Relaxed structures: P3221 SiO2(10-11) on Cmcm InI(010)

2 cells of SiO2(10-11) on 3 of InI(010), with [1-210] along [100]; the film is strained by +3.3% and −0.4% in the plane and −0.1% along its normal. The learned potential PET-MAD placed the film on the substrate, for up to three pairs of terminations. DFT then relaxed up to 6 Å on each side of the interface, with the rest of the substrate held and the rest of the film rigid, and the same atoms of each slab alone.

The interface (24 I, 24 In, 72 O and 36 Si atoms), relaxed in r2SCAN+rVV10:
156
Lattice="0 4.8519 0 -14.133 0 0 0 0 60.48" pbc="T T F"
In -12.947 4.851 7.654
In -8.236 4.851 7.654
In -3.525 4.851 7.654
I -10.589 2.431 8.227
I -5.878 2.431 8.227
I -1.167 2.431 8.227
I -12.952 0 10.863
I -8.241 0 10.863
I -3.53 0 10.863
In -10.606 2.416 11.442
In -5.895 2.416 11.442
In -1.184 2.416 11.442
In -12.955 2.426 13.957
In -8.244 2.426 13.957
In -3.533 2.426 13.957
I -10.6 0 14.546
I -5.889 0 14.546
I -1.178 0 14.546
I -12.955 2.426 17.165
I -8.244 2.426 17.165
I -3.533 2.426 17.165
In -10.6 0 17.753
In -5.889 0 17.753
In -1.178 0 17.753
In -12.955 0 20.271
In -8.244 0 20.271
In -3.533 0 20.271
I -10.6 2.426 20.86
I -5.889 2.426 20.86
I -1.178 2.426 20.86
I -12.955 0 23.479
I -8.244 0 23.479
I -3.533 0 23.479
In -10.6 2.426 24.067
In -5.889 2.426 24.067
In -1.178 2.426 24.067
In -3.559 2.784 26.393
In -12.998 2.551 26.692
I -1.08 0.072 26.885
I -10.4 0.117 27.443
I -5.691 0.115 27.471
In -8.348 2.493 28.301
I -13.379 2.343 29.949
In -5.098 2.557 30.198
I -2.443 0.081 30.454
In -10.514 3.26 30.546
In -1.55 2.5 31.86
O -11.185 4.799 31.88
I -7.481 4.785 31.893
O -3.835 2.498 32.197
Si -11.575 4.371 33.347
Si -4.371 1.96 33.598
O -11.013 2.855 33.633
O -13.204 4.361 33.61
O -3.968 0.395 33.789
O -5.993 2.1 33.806
Si -7.25 1.121 34.047
Si -0.353 3.468 34.02
O -8.626 1.901 34.354
O -10.874 0.423 34.533
O -1.547 4.447 34.593
Si -10.243 1.898 34.661
O -3.658 2.813 34.796
Si -3.154 4.347 34.85
O -6.899 0.078 35.228
O -14 2.467 35.215
O -10.432 2.434 36.179
O -3.498 0.068 36.309
Si -0.11 1.972 36.728
Si -7.168 4.412 36.735
O -13.563 0.52 36.928
O -6.491 2.954 36.919
O -1.707 1.957 36.999
O -8.766 4.365 36.972
Si -10.011 3.413 37.382
Si -2.957 1.051 37.45
O -6.458 0.527 37.824
O -13.543 2.938 37.828
O -11.276 4.321 37.838
O -4.198 1.978 37.92
Si -5.814 1.992 38.031
Si -12.887 4.397 38.024
O -2.43 0.073 38.621
O -9.496 2.499 38.621
O -13.229 0.064 39.529
O -6.163 2.49 39.529
Si -9.843 1.948 40.093
Si -2.776 4.374 40.093
O -9.195 0.477 40.259
O -11.457 1.92 40.26
O -2.128 2.904 40.259
O -4.39 4.346 40.26
Si -12.709 1.008 40.731
Si -5.642 3.434 40.731
O -2.097 0.476 41.212
O -13.963 1.919 41.198
O -9.163 2.902 41.212
O -6.896 4.345 41.198
Si -1.444 1.945 41.373
Si -8.51 4.371 41.373
O -12.187 0.073 41.94
O -5.12 2.499 41.94
O -8.854 0.064 42.849
O -1.787 2.49 42.849
Si -5.467 1.948 43.413
Si -12.533 4.374 43.413
O -4.819 0.477 43.579
O -7.081 1.92 43.58
O -11.886 2.904 43.579
O -0.014 4.346 43.58
Si -8.333 1.008 44.051
Si -1.266 3.434 44.051
O -11.854 0.476 44.532
O -9.587 1.919 44.517
O -4.787 2.902 44.532
O -2.521 4.345 44.517
Si -11.201 1.945 44.693
Si -4.135 4.371 44.693
O -7.811 0.073 45.26
O -0.745 2.499 45.26
O -4.478 0.064 46.168
O -11.545 2.49 46.168
Si -1.091 1.948 46.732
Si -8.158 4.374 46.732
O -0.506 0.437 46.817
O -7.572 2.863 46.817
O -2.705 1.92 46.899
O -9.772 4.346 46.899
Si -3.976 1.02 47.364
Si -11.042 3.446 47.364
O -5.234 1.998 47.676
O -12.3 4.423 47.676
O -7.422 0.425 48.007
Si -6.791 2.042 47.969
O -0.355 2.851 48.007
Si -13.857 4.468 47.969
O -3.595 0.159 48.646
O -10.662 2.585 48.646
O -0.082 0.396 49.325
O -7.148 2.822 49.325
Si -0.149 1.963 49.729
Si -7.215 4.389 49.729
O -5.797 0.15 50.086
O -12.864 2.576 50.086
Si -11.222 2.276 50.164
Si -4.156 4.702 50.164
O -11.008 0.721 50.429
O -1.454 2.376 50.446
O -3.941 3.147 50.429
O -8.52 4.801 50.446
O -3.426 0.789 51.206
O -10.493 3.215 51.206
Si -2.874 2.321 51.409
Si -9.941 4.747 51.409
O -9.688 0.444 52.819
O -2.621 2.87 52.819

The strained slab of P3221 SiO2(10-11) alone (72 O and 36 Si atoms), relaxed in r2SCAN+rVV10:
108
Lattice="0 4.8519 0 -14.133 0 0 0 0 34.56" pbc="T T F"
O -11.367 0.595 6.962
O -4.305 3.021 6.962
Si -3.902 2.358 8.258
Si -10.968 4.784 8.258
O -3.264 0.842 8.411
O -10.331 3.268 8.412
O -9.908 0.736 9.308
O -2.841 3.163 9.305
O -5.249 2.265 9.381
O -12.318 4.692 9.378
Si -9.678 2.299 9.46
Si -2.612 4.726 9.459
O -0.955 0.122 9.585
O -8.021 2.548 9.586
Si -6.635 1.861 9.896
Si -13.703 4.287 9.895
O -6.738 0.314 10.364
O -13.804 2.74 10.362
O -3.176 0.264 10.975
O -10.243 2.69 10.975
O -13.532 0.377 11.737
Si -14.113 1.982 11.736
O -6.472 2.8 11.738
Si -7.047 4.407 11.737
O -1.529 2.039 12.093
O -8.596 4.464 12.094
Si -2.831 1.091 12.273
Si -9.898 3.517 12.274
O -4.108 2.002 12.75
O -11.175 4.428 12.75
O -6.213 0.376 12.87
O -13.279 2.8 12.871
Si -5.692 1.906 12.963
Si -12.759 4.331 12.963
O -2.414 0.089 13.476
O -9.48 2.515 13.476
O -13.213 0.08 14.384
O -6.147 2.506 14.384
Si -9.826 1.963 14.949
Si -2.76 4.389 14.949
O -9.178 0.493 15.115
O -11.44 1.935 15.116
O -2.112 2.919 15.115
O -4.374 4.361 15.116
Si -12.692 1.024 15.587
Si -5.626 3.45 15.587
O -2.08 0.492 16.067
O -13.947 1.935 16.053
O -9.147 2.918 16.067
O -6.88 4.361 16.053
Si -1.428 1.961 16.229
Si -8.494 4.387 16.229
O -12.171 0.089 16.796
O -5.104 2.515 16.796
O -8.837 0.08 17.704
O -1.771 2.506 17.704
Si -5.451 1.963 18.268
Si -12.517 4.389 18.268
O -4.803 0.493 18.434
O -7.065 1.935 18.435
O -11.869 2.919 18.434
O -14.131 4.361 18.435
Si -8.317 1.024 18.906
Si -1.25 3.45 18.906
O -11.838 0.492 19.387
O -9.571 1.935 19.373
O -4.771 2.918 19.387
O -2.504 4.361 19.373
Si -11.185 1.961 19.548
Si -4.118 4.387 19.548
O -7.795 0.089 20.115
O -0.729 2.515 20.115
O -4.462 0.08 21.023
O -11.528 2.506 21.023
Si -1.075 1.963 21.587
Si -8.141 4.389 21.587
O -0.49 0.453 21.672
O -7.556 2.879 21.672
O -2.689 1.935 21.755
O -9.755 4.361 21.755
Si -3.959 1.036 22.219
Si -11.026 3.462 22.219
O -5.218 2.013 22.532
O -12.284 4.439 22.532
Si -6.774 2.058 22.824
Si -13.841 4.484 22.824
O -7.405 0.441 22.862
O -0.339 2.867 22.862
O -3.579 0.175 23.502
O -10.645 2.601 23.502
O -0.065 0.411 24.18
O -7.132 2.837 24.18
Si -0.132 1.979 24.584
Si -7.199 4.405 24.584
O -5.781 0.166 24.942
O -12.847 2.592 24.942
Si -11.206 2.292 25.019
Si -4.139 4.718 25.019
O -10.992 0.737 25.284
O -1.437 2.391 25.301
O -3.925 3.163 25.284
O -8.504 4.817 25.301
O -3.41 0.805 26.061
O -10.477 3.231 26.061
Si -2.858 2.337 26.264
Si -9.925 4.763 26.264
O -9.671 0.46 27.674
O -2.605 2.886 27.674

The interface (24 I, 24 In, 72 O and 36 Si atoms), relaxed in r2SCAN+rVV10:
156
Lattice="0 4.8519 0 -14.133 0 0 0 0 57.6" pbc="T T F"
In -12.947 4.851 6.948
In -8.236 4.851 6.948
In -3.525 4.851 6.948
I -10.589 2.431 7.521
I -5.878 2.431 7.521
I -1.167 2.431 7.521
I -12.952 0 10.157
I -8.241 0 10.157
I -3.53 0 10.157
In -10.606 2.416 10.736
In -5.895 2.416 10.736
In -1.184 2.416 10.736
In -12.955 2.426 13.251
In -8.244 2.426 13.251
In -3.533 2.426 13.251
I -10.6 0 13.839
I -5.889 0 13.839
I -1.178 0 13.839
I -12.955 2.426 16.459
I -8.244 2.426 16.459
I -3.533 2.426 16.459
In -10.6 0 17.047
In -5.889 0 17.047
In -1.178 0 17.047
In -12.955 0 19.565
In -8.244 0 19.565
In -3.533 0 19.565
I -10.6 2.426 20.154
I -5.889 2.426 20.154
I -1.178 2.426 20.154
I -12.955 0 22.773
I -8.244 0 22.773
I -3.533 0 22.773
In -10.6 2.426 23.361
In -5.889 2.426 23.361
In -1.178 2.426 23.361
In -12.894 2.068 25.751
In -8.351 2.271 25.874
In -3.47 2.288 25.933
I -1.139 4.792 26.269
I -10.607 4.788 26.553
I -5.862 4.823 26.688
I -7.99 2.501 29.001
I -3.875 2.379 29.215
In -6.02 0.426 29.687
In -1.674 4.696 29.838
I -13.032 2.544 29.925
In -10.258 0.582 30.473
O -9.855 2.265 31.743
O -2.765 4.836 31.665
Si -6.457 4.356 32.158
Si -13.515 1.873 32.278
O -5.715 2.928 32.316
O -8.057 4.216 32.328
O -12.796 0.436 32.398
O -0.974 1.841 32.413
Si -9.304 3.237 32.838
Si -2.273 0.898 32.852
O -5.797 0.525 33.223
O -3.47 1.895 33.346
O -12.809 2.878 33.309
O -10.504 4.278 33.305
Si -5.072 1.96 33.466
Si -12.1 4.321 33.517
O -1.703 0.058 34.121
O -8.713 2.489 34.15
O -5.443 2.483 34.944
O -12.461 0.017 34.979
Si -9.116 1.899 35.587
Si -2.067 4.334 35.573
O -8.512 0.406 35.736
O -10.738 1.899 35.735
O -1.434 2.853 35.728
O -3.684 4.318 35.74
Si -11.985 0.975 36.196
Si -4.933 3.392 36.187
O -13.262 1.872 36.624
O -6.196 4.297 36.64
O -1.382 0.42 36.705
O -8.44 2.828 36.731
Si -0.743 1.898 36.838
Si -7.808 4.311 36.846
O -11.479 0.036 37.403
O -4.413 2.462 37.403
O -8.146 0.027 38.312
O -1.079 2.453 38.312
Si -4.759 1.911 38.876
Si -11.826 4.337 38.876
O -4.111 0.44 39.042
O -6.373 1.883 39.043
O -11.178 2.866 39.042
O -13.44 4.309 39.043
Si -7.625 0.971 39.514
Si -0.558 3.397 39.514
O -11.146 0.439 39.995
O -8.879 1.882 39.98
O -4.08 2.865 39.995
O -1.813 4.308 39.98
Si -10.493 1.908 40.156
Si -3.427 4.334 40.156
O -7.103 0.036 40.723
O -0.037 2.462 40.723
O -3.77 0.027 41.631
O -10.837 2.453 41.631
Si -0.383 1.911 42.195
Si -7.45 4.337 42.195
O -13.868 0.44 42.361
O -1.997 1.883 42.362
O -6.802 2.866 42.361
O -9.064 4.309 42.362
Si -3.249 0.971 42.833
Si -10.316 3.397 42.833
O -6.77 0.439 43.314
O -4.503 1.882 43.3
O -13.837 2.865 43.314
O -11.57 4.308 43.3
Si -6.118 1.908 43.475
Si -13.184 4.334 43.475
O -2.728 0.036 44.042
O -9.794 2.462 44.042
O -13.527 0.027 44.95
O -6.461 2.453 44.95
Si -10.141 1.911 45.515
Si -3.074 4.337 45.515
O -9.479 0.447 45.683
O -11.755 1.883 45.682
O -2.413 2.873 45.683
O -4.688 4.309 45.682
Si -13.009 0.967 46.146
Si -5.943 3.393 46.146
O -2.424 0.454 46.643
O -9.491 2.88 46.643
O -0.132 1.852 46.653
O -7.199 4.278 46.653
Si -1.755 1.921 46.825
Si -8.822 4.347 46.825
O -12.421 0.039 47.346
O -5.355 2.465 47.346
O -9.199 0.082 48.276
O -2.132 2.508 48.276
Si -5.686 1.823 48.786
Si -12.753 4.249 48.786
O -4.843 0.415 48.918
O -11.91 2.841 48.918
O -7.246 1.699 48.98
O -0.18 4.125 48.98
Si -8.386 0.677 49.625
Si -11.129 1.662 49.594
Si -1.319 3.103 49.625
Si -4.062 4.088 49.594
O -11.977 0.364 49.874
O -4.91 2.79 49.874
O -9.652 1.774 50.065
O -2.585 4.2 50.065
O -0.789 2.109 50.655
O -7.855 4.535 50.655

The strained slab of P3221 SiO2(10-11) alone (72 O and 36 Si atoms), relaxed in r2SCAN+rVV10:
108
Lattice="0 4.8519 0 -14.133 0 0 0 0 32" pbc="T T F"
O -10.259 1.599 6.175
O -3.194 4.02 6.182
Si -10.228 2.954 6.848
Si -3.162 0.525 6.851
O -1.843 1.472 6.964
O -8.91 3.902 6.964
O -6.69 2.398 7.466
O -13.757 4.82 7.466
O -4.415 1.111 7.656
O -11.481 3.536 7.657
Si -0.652 1.093 8.003
Si -7.72 3.523 8.002
Si -5.866 1.314 8.338
Si -12.932 3.737 8.339
O -13.847 2.372 8.428
O -6.782 4.802 8.427
O -1.567 0.299 9.136
O -8.634 2.726 9.135
O -5.545 1.983 9.802
O -12.612 4.407 9.803
O -10.893 1.662 10.261
O -3.826 4.089 10.262
Si -9.271 1.915 10.395
Si -2.204 4.339 10.396
O -8.573 0.463 10.556
O -1.507 2.887 10.556
Si -12.113 0.71 10.839
Si -5.046 3.137 10.84
O -13.443 1.563 11.257
O -6.377 3.99 11.257
O -1.765 0.448 11.633
Si -0.882 1.82 11.612
O -8.832 2.875 11.632
Si -7.949 4.247 11.612
O -11.476 0.028 12.167
O -4.41 2.454 12.167
O -8.143 0.019 13.075
O -1.076 2.445 13.075
Si -4.756 1.903 13.639
Si -11.822 4.328 13.639
O -4.108 0.432 13.805
O -6.37 1.875 13.806
O -11.175 2.858 13.805
O -13.437 4.301 13.806
Si -7.622 0.963 14.277
Si -0.555 3.389 14.277
O -8.876 1.874 14.744
O -1.81 4.3 14.744
O -11.143 0.431 14.758
O -4.077 2.857 14.758
Si -10.49 1.9 14.919
Si -3.424 4.326 14.919
O -7.1 0.028 15.486
O -0.034 2.454 15.486
O -3.767 0.019 16.394
O -10.834 2.445 16.394
Si -0.38 1.903 16.958
Si -7.447 4.328 16.958
O -13.865 0.432 17.125
O -1.994 1.875 17.126
O -6.799 2.858 17.125
O -9.061 4.301 17.126
Si -3.246 0.963 17.596
Si -10.313 3.389 17.596
O -6.767 0.431 18.077
O -4.5 1.874 18.063
O -13.834 2.857 18.077
O -11.567 4.3 18.063
Si -6.115 1.9 18.238
Si -13.181 4.326 18.238
O -2.725 0.028 18.806
O -9.791 2.454 18.806
O -13.524 0.019 19.714
O -6.458 2.445 19.714
Si -10.138 1.903 20.278
Si -3.071 4.328 20.278
O -9.476 0.439 20.446
O -11.752 1.875 20.445
O -2.41 2.864 20.446
O -4.685 4.301 20.445
Si -13.006 0.959 20.909
Si -5.94 3.385 20.909
O -2.421 0.446 21.406
O -0.129 1.844 21.417
O -9.488 2.872 21.406
O -7.196 4.27 21.417
Si -1.752 1.913 21.588
Si -8.819 4.339 21.588
O -12.418 0.031 22.109
O -5.352 2.457 22.109
O -9.196 0.074 23.039
O -2.129 2.5 23.039
Si -5.683 1.815 23.549
Si -12.75 4.241 23.549
O -4.841 0.407 23.681
O -7.243 1.691 23.744
O -11.907 2.833 23.681
O -0.177 4.117 23.744
Si -8.383 0.669 24.388
Si -11.126 1.654 24.358
Si -1.316 3.095 24.388
Si -4.059 4.08 24.358
O -11.974 0.356 24.637
O -4.907 2.782 24.637
O -9.649 1.766 24.828
O -2.582 4.192 24.828
O -0.786 2.101 25.418
O -7.852 4.527 25.418
